Relaxed structures from a DFT study of star-C4 adsorbed on Si-terminated NbSi2(10-12)

They can include metastable forms and reference structures, such as a clean host or a free molecule. Learned potentials proposed many of the starting structures, and made any amorphous part.

A slab (C4Nb27Si60), relaxed in rev-vdW-DF2 with the first 45 atoms held:
91
Lattice="14.3393 0 0 -4.658 10.7008 0 0 0 22.5" pbc="T T F"
Si 10.837 1.617 6
Si 6.56 2.243 6.037
Si -0.275 5.184 6
Si 9.787 5.81 6.037
Si 2.952 8.751 6
Si -1.325 9.377 6.037
Si 13.782 0.504 6.487
Si 2.67 4.071 6.487
Si 5.897 7.638 6.487
Nb 8.364 0.541 6.881
Si 4.105 1.081 6.863
Nb 11.592 4.108 6.881
Si 7.332 4.648 6.863
Nb 0.479 7.674 6.881
Si 10.559 8.215 6.863
Nb 0.284 2.986 7.313
Nb 3.511 6.553 7.313
Nb 6.738 10.12 7.313
Nb 1.702 0.082 7.744
Nb 4.929 3.648 7.744
Nb 8.156 7.215 7.744
Si 9.119 3.031 7.763
Si -1.993 6.598 7.763
Si 1.234 10.165 7.763
Si 12.238 1.901 8.138
Si 1.126 5.468 8.138
Si 4.353 9.035 8.138
Si 6.803 2.023 8.588
Si 2.526 2.649 8.626
Si 10.03 5.59 8.588
Si 5.753 6.216 8.626
Si -1.082 9.157 8.588
Si 8.981 9.783 8.626
Si 9.748 0.911 9.076
Si -1.364 4.478 9.076
Si 1.863 8.045 9.076
Nb 4.331 0.947 9.47
Si 0.071 1.487 9.451
Nb 7.558 4.514 9.47
Si 3.298 5.054 9.451
Nb 10.785 8.081 9.47
Si 6.525 8.621 9.451
Nb 10.589 3.393 9.901
Nb -0.523 6.96 9.901
Nb 2.704 10.526 9.901
Nb 11.998 0.502 10.335
Si 5.091 3.41 10.318
Nb 0.897 4.07 10.342
Si 8.314 6.995 10.315
Nb 4.127 7.634 10.31
Si -2.796 10.569 10.341
Si 8.223 2.298 10.715
Si 11.449 5.873 10.694
Si 0.343 9.418 10.712
Si 1.727 6.613 11.148
Si 2.765 2.443 11.2
Si 12.809 3.069 11.212
Si 5.972 5.984 11.216
Si 4.952 10.206 11.17
Si 9.171 9.55 11.26
Si 5.679 1.309 11.728
Si 8.918 4.875 11.713
Si -2.182 8.47 11.709
Nb 0.278 1.395 12.038
Nb 3.584 4.978 12.024
Nb 6.729 8.485 12.026
Si 10.465 1.887 12.22
Si -0.661 5.488 12.168
Si 2.562 9.072 12.203
Nb 6.58 3.759 12.404
Nb 9.81 7.288 12.41
Nb 3.28 0.25 12.521
Nb 11.19 4.468 12.827
Nb 7.945 0.885 12.865
Si 4.378 7.468 12.939
Nb 0.076 8.035 12.875
Si 12.164 0.078 13.044
Si 1.405 4.072 13.009
Si 4.213 2.689 13.216
Si 7.397 6.186 13.202
Si -3.712 9.477 13.365
Si 8.928 3.284 13.601
Si 2.055 6.57 13.57
Si -2.171 6.831 13.631
Si 5.004 9.828 13.587
Si 1.012 10.436 13.633
C 1.492 0.465 13.816
Si 12.933 2.911 13.811
C 0.502 2.812 13.928
C 13.344 1.073 14.017
C 0.456 1.372 14.229

A slab (C4Nb27Si60), relaxed in rev-vdW-DF2 with the first 45 atoms held:
91
Lattice="14.3393 0 0 -4.658 10.7008 0 0 0 22.5" pbc="T T F"
Si 10.837 1.617 6
Si 6.56 2.243 6.037
Si -0.275 5.184 6
Si 9.787 5.81 6.037
Si 2.952 8.751 6
Si -1.325 9.377 6.037
Si 13.782 0.504 6.487
Si 2.67 4.071 6.487
Si 5.897 7.638 6.487
Nb 8.364 0.541 6.881
Si 4.105 1.081 6.863
Nb 11.592 4.108 6.881
Si 7.332 4.648 6.863
Nb 0.479 7.674 6.881
Si 10.559 8.215 6.863
Nb 0.284 2.986 7.313
Nb 3.511 6.553 7.313
Nb 6.738 10.12 7.313
Nb 1.702 0.082 7.744
Nb 4.929 3.648 7.744
Nb 8.156 7.215 7.744
Si 9.119 3.031 7.763
Si -1.993 6.598 7.763
Si 1.234 10.165 7.763
Si 12.238 1.901 8.138
Si 1.126 5.468 8.138
Si 4.353 9.035 8.138
Si 6.803 2.023 8.588
Si 2.526 2.649 8.626
Si 10.03 5.59 8.588
Si 5.753 6.216 8.626
Si -1.082 9.157 8.588
Si 8.981 9.783 8.626
Si 9.748 0.911 9.076
Si -1.364 4.478 9.076
Si 1.863 8.045 9.076
Nb 4.331 0.947 9.47
Si 0.071 1.487 9.451
Nb 7.558 4.514 9.47
Si 3.298 5.054 9.451
Nb 10.785 8.081 9.47
Si 6.525 8.621 9.451
Nb 10.589 3.393 9.901
Nb -0.523 6.96 9.901
Nb 2.704 10.526 9.901
Nb 12.015 0.49 10.311
Si 5.095 3.421 10.306
Nb 0.884 4.062 10.303
Si 8.31 6.995 10.347
Nb 4.114 7.622 10.306
Si -2.8 10.55 10.333
Si 8.247 2.258 10.698
Si 11.46 5.865 10.708
Si 0.297 9.435 10.706
Si 2.713 2.44 11.24
Si 12.843 3.047 11.154
Si 5.972 6.017 11.159
Si 1.709 6.626 11.217
Si 4.973 10.176 11.166
Si 9.165 9.537 11.261
Si 8.986 4.872 11.623
Si 5.67 1.346 11.734
Si -2.161 8.456 11.719
Nb 3.525 4.92 11.996
Nb 0.308 1.372 12.063
Nb 6.712 8.39 12.107
Si 2.431 9.104 12.121
Si 10.484 1.931 12.204
Si -0.696 5.447 12.154
Nb 3.357 0.208 12.449
Nb 6.603 3.771 12.401
Nb 9.855 7.309 12.415
Si 12.303 0.272 12.925
Nb 7.962 0.921 12.877
Nb 11.192 4.446 12.87
Nb 0.101 8.004 12.87
Si 1.114 3.921 12.953
Si 4.31 7.984 12.985
C 6.208 6.103 13.182
Si -3.715 9.737 13.225
Si 3.994 2.567 13.408
Si 12.994 2.803 13.573
Si 7.985 5.92 13.645
Si -2.14 6.841 13.633
Si 5.32 10.209 13.627
Si 8.883 3.344 13.67
C 4.886 4.109 13.708
Si 1.044 10.425 13.665
C 4.915 5.547 13.781
Si 1.879 6.217 13.763
C 3.767 6.404 13.822

A slab (C4Nb27Si60), relaxed in rev-vdW-DF2 with the first 45 atoms held:
91
Lattice="14.3393 0 0 -4.658 10.7008 0 0 0 22.5" pbc="T T F"
Si 10.837 1.617 6
Si 6.56 2.243 6.037
Si -0.275 5.184 6
Si 9.787 5.81 6.037
Si 2.952 8.751 6
Si -1.325 9.377 6.037
Si 13.782 0.504 6.487
Si 2.67 4.071 6.487
Si 5.897 7.638 6.487
Nb 8.364 0.541 6.881
Si 4.105 1.081 6.863
Nb 11.592 4.108 6.881
Si 7.332 4.648 6.863
Nb 0.479 7.674 6.881
Si 10.559 8.215 6.863
Nb 0.284 2.986 7.313
Nb 3.511 6.553 7.313
Nb 6.738 10.12 7.313
Nb 1.702 0.082 7.744
Nb 4.929 3.648 7.744
Nb 8.156 7.215 7.744
Si 9.119 3.031 7.763
Si -1.993 6.598 7.763
Si 1.234 10.165 7.763
Si 12.238 1.901 8.138
Si 1.126 5.468 8.138
Si 4.353 9.035 8.138
Si 6.803 2.023 8.588
Si 2.526 2.649 8.626
Si 10.03 5.59 8.588
Si 5.753 6.216 8.626
Si -1.082 9.157 8.588
Si 8.981 9.783 8.626
Si 9.748 0.911 9.076
Si -1.364 4.478 9.076
Si 1.863 8.045 9.076
Nb 4.331 0.947 9.47
Si 0.071 1.487 9.451
Nb 7.558 4.514 9.47
Si 3.298 5.054 9.451
Nb 10.785 8.081 9.47
Si 6.525 8.621 9.451
Nb 10.589 3.393 9.901
Nb -0.523 6.96 9.901
Nb 2.704 10.526 9.901
Nb 12 0.491 10.32
Si 5.109 3.444 10.337
Nb 0.897 4.061 10.327
Si 8.31 6.984 10.323
Nb 4.12 7.633 10.304
Si -2.797 10.55 10.323
Si 8.221 2.293 10.711
Si 11.44 5.862 10.713
Si 0.345 9.423 10.7
Si 9.208 9.544 11.145
Si 2.794 2.484 11.171
Si 12.834 3.051 11.223
Si 5.966 6.004 11.235
Si 1.704 6.643 11.164
Si 4.95 10.179 11.155
Si 8.951 4.87 11.717
Si -2.235 8.449 11.734
Si 5.647 1.352 11.77
Nb 0.305 1.341 11.997
Nb 3.537 5.013 11.997
Nb 6.771 8.52 12.072
Si 10.408 1.894 12.151
Si -0.713 5.489 12.185
Si 2.577 9.073 12.193
Nb 6.606 3.772 12.432
Nb 9.795 7.304 12.418
Nb 3.312 0.18 12.453
Nb 7.936 0.914 12.876
Nb 11.221 4.431 12.871
Si 4.412 7.514 12.933
Nb 0.061 8.055 12.871
Si 12.281 0.343 13
Si 1.222 4.26 13.026
Si 7.41 6.18 13.21
Si 4.368 2.983 13.45
Si 9.871 9.644 13.504
Si 8.96 3.283 13.624
Si 2.092 6.632 13.594
Si -2.192 6.847 13.636
Si 5.195 10.087 13.575
Si 1.051 10.386 13.62
C 1.419 0.257 13.738
C 3.022 1.86 13.779
Si 13.008 2.644 13.761
C 0.583 2.708 13.871
C 1.59 1.667 13.993
